Relaxed structures from a DFT study of the gas-phase reaction SiCl3(CH2CH2CH3) + Si(OH)(NH2)3 → Si(NH2)3(OSiCl2(CH2CH2CH3)) + HCl; second reactant: a molecular model of a silanol on nitride, surface modeled: silicon nitride

They can include metastable forms and fragments. Learned potentials proposed many of the starting structures.

A free molecule (3 C, 2 Cl, 13 H, 3 N, 1 O and 2 Si atoms, singlet), relaxed in ωB97X-D3(BJ):
24
pbc="F F F"
C -2.468 -2.71 -1.445
H -2.397 -2.446 -2.513
H -3.522 -2.608 -1.141
H -2.191 -3.773 -1.346
C -1.554 -1.824 -0.599
H -1.869 -0.771 -0.689
H -1.669 -2.085 0.467
C -0.075 -1.944 -0.993
H 0.277 -2.985 -0.889
H 0.068 -1.67 -2.053
Si 1.03 -0.858 0.007
Cl 2.973 -1.096 -0.621
Cl 0.966 -1.428 1.978
O 0.606 0.687 -0.129
Si 0.875 2.08 0.734
N 0.063 2.273 2.216
H 0.344 1.739 3.024
H -0.913 2.52 2.236
N 0.229 3.27 -0.31
H 0.267 3.135 -1.308
H 0.27 4.246 -0.063
N 2.532 2.002 1.14
H 3.21 1.586 0.522
H 2.947 2.66 1.779

The products' complex (3 C, 3 Cl, 14 H, 3 N, 1 O and 2 Si atoms, singlet), relaxed in ωB97X-D3(BJ):
26
pbc="F F F"
C -2.59 -1.876 -1.544
H -2.426 -1.157 -2.363
H -3.624 -1.754 -1.185
H -2.495 -2.892 -1.962
C -1.581 -1.648 -0.419
H -1.782 -2.345 0.413
H -1.713 -0.632 -0.01
C -0.129 -1.814 -0.891
H 0.045 -2.828 -1.291
H 0.085 -1.108 -1.711
Si 1.097 -1.506 0.445
Cl -0.658 1.613 -2.284
Cl 2.997 -1.455 -0.353
Cl 1.066 -3.011 1.827
N 1.66 1.831 -0.388
H 2.431 1.221 -0.64
H 1.944 2.792 -0.54
Si 0.941 1.513 1.182
N 1.781 1.947 2.59
H 2.395 1.307 3.066
H 1.876 2.898 2.903
N -0.506 2.39 1.137
H -1.058 2.52 1.97
H -1.056 2.444 0.292
O 0.855 -0.124 1.236
H 0.443 1.672 -1.479
